Relaxed point defects in MoAlGe (Fdd2)

Each is one defect in a periodic cell, named by the atoms that it adds and removes. Nearby atoms may have rearranged, and its site needn't be the most stable one. Unless it was free, the lattice is the bulk crystal's, which may come from another functional.

One interstitial H atom (Al4Ge4HMo4, net moment 1.6 μB), relaxed in r2SCAN with the lattice free:
13
Lattice="4.8435 0.0198 0.0114 2.412 -0.0019 -4.2155 4.879 8.9312 0.036" pbc="T T T"
Mo 4.914 4.519 -4.19
Al 8.543 6.753 -3.464
Al 6.13 2.355 -3.323
Ge 4.872 0.035 -2.846
Ge 7.352 4.556 -2.798
Mo 3.695 2.284 -2.08
Mo 6.112 6.739 -2.082
Al 2.386 0.015 -1.469
Al 4.91 4.524 -1.353
Ge 6.124 2.328 -0.651
Ge 8.551 6.773 -0.688
H 3.557 1.198 -0.613
Mo 0.054 0.065 0
